Relaxed surfaces of AgZn3 (P-6m2)

Miller indices refer to the conventional cell with roughly a = 2.8 Å, c = 8.8 Å. A slab's termination, or an adsorbate's site, needn't be the most stable one. Unless it was free, the lattice is the bulk crystal's, which may come from another functional.

A (10-10) slab (6 Ag and 18 Zn atoms), relaxed in r2SCAN with the first 8 atoms held:
24
Lattice="2.8297 0 0 0 8.646 0 0 0 27.4698" pbc="T T F"
Ag 0 0 12.101
Zn 0 4.323 12.101
Zn 1.415 2.212 12.918
Zn 1.415 6.434 12.918
Ag 1.415 0 14.552
Zn 1.415 4.323 14.552
Zn 0 2.212 15.369
Zn 0 6.434 15.369
Ag 0 0 7.176
Zn 0 4.323 7.464
Zn 1.415 2.194 7.84
Zn 1.415 6.452 7.84
Ag 1.415 0 9.628
Zn 1.415 4.323 9.775
Zn 0 2.199 10.42
Zn 0 6.447 10.42
Ag 0 0 17.06
Zn 0 4.323 17.078
Zn 1.415 2.2 17.698
Zn 1.415 6.446 17.698
Ag 1.415 0 19.635
Zn 1.415 4.323 19.572
Zn 0 2.204 20.021
Zn 0 6.442 20.021

A (20-21) slab (9 Ag and 27 Zn atoms), relaxed in r2SCAN with the first 14 atoms held:
36
Lattice="2.8297 0 0 1.4148 17.4647 0 0 0 25.2246" pbc="T T F"
Zn 2.83 1.732 10.746
Ag 1.415 8.217 10.84
Zn 2.83 5.911 11.338
Zn 1.415 12.497 11.446
Zn 2.83 10.292 11.959
Ag 1.415 16.777 12.053
Zn 2.83 14.472 12.551
Zn 2.83 3.592 12.659
Zn 1.415 1.388 13.172
Ag 2.83 7.873 13.266
Zn 1.415 5.568 13.764
Zn 2.83 12.153 13.872
Zn 1.415 9.949 14.385
Ag 2.83 16.433 14.479
Ag 1.415 17.277 7.17
Zn 2.83 15.069 7.734
Zn 1.415 1.978 8.015
Zn 2.83 4.138 8.091
Ag 2.83 8.5 8.416
Zn 1.415 6.227 8.795
Zn 2.83 12.773 9.037
Zn 1.415 10.617 9.35
Ag 2.83 17.158 9.638
Zn 1.415 14.803 10.121
Zn 1.415 3.905 10.376
Zn 1.415 14.166 14.856
Zn 1.415 3.305 15.113
Zn 2.83 1.074 15.424
Ag 1.415 7.556 15.884
Zn 2.83 5.333 16.186
Zn 1.415 11.877 16.426
Zn 2.83 9.698 16.637
Ag 1.415 16.194 17.084
Zn 2.83 13.955 17.15
Zn 2.83 3.04 17.434
Zn 1.415 0.891 17.739

A (10-11) slab (7 Ag and 21 Zn atoms), relaxed in r2SCAN with the first 12 atoms held:
28
Lattice="2.8297 0 0 1.4148 8.9865 0 0 0 29.9077" pbc="T T F"
Zn 2.83 2.823 11.915
Zn 1.415 0.569 12.126
Ag 2.83 6.982 13.094
Zn 1.415 4.63 13.277
Zn 1.415 2.154 14.273
Zn 1.415 8.888 14.483
Ag 1.415 6.313 15.452
Zn 2.83 3.962 15.635
Zn 2.83 1.486 16.631
Zn 2.83 8.219 16.841
Ag 2.83 5.645 17.81
Zn 1.415 3.294 17.992
Zn 1.424 1.871 7.425
Zn 2.839 4.031 7.441
Ag 2.838 8.324 8.213
Zn 1.424 6.002 8.402
Zn 2.838 1.213 9.697
Zn 1.419 3.48 9.711
Ag 1.417 7.659 10.669
Zn 2.833 5.336 10.913
Zn 1.414 0.78 19.038
Zn 1.414 7.555 19.177
Zn 2.828 2.644 20.229
Ag 1.414 4.996 20.232
Zn 2.827 0.132 21.532
Zn 2.827 6.93 21.538
Zn 1.413 2.078 22.546
Ag 2.828 4.328 22.615

A (10-12) slab (7 Ag and 21 Zn atoms), relaxed in r2SCAN with the first 12 atoms held:
28
Lattice="2.8297 0 0 0 9.9385 0 0 0 27.5717" pbc="T T F"
Zn 1.415 2.777 11.464
Zn 0 7.835 11.514
Zn 1.415 0.135 11.844
Ag 0 5.104 11.844
Zn 0 1.568 13.596
Zn 1.415 6.626 13.646
Ag 1.415 3.896 13.976
Zn 0 8.865 13.976
Zn 1.415 0.36 15.727
Zn 0 5.418 15.778
Ag 0 2.687 16.108
Zn 1.415 7.657 16.108
Zn 1.415 5.145 7.236
Zn 0 0.281 7.289
Ag 0 7.504 7.414
Zn 1.415 2.477 7.546
Zn 0 3.95 9.324
Zn 1.415 9.022 9.302
Ag 1.415 6.331 9.699
Zn 0 1.314 9.774
Zn 1.415 4.271 17.802
Zn 0 9.138 17.808
Ag 1.415 1.515 18.324
Zn 0 6.5 18.3
Zn 0 3.116 20.004
Zn 1.415 7.912 20.124
Zn 1.415 5.29 20.316
Ag 0 0.211 20.413
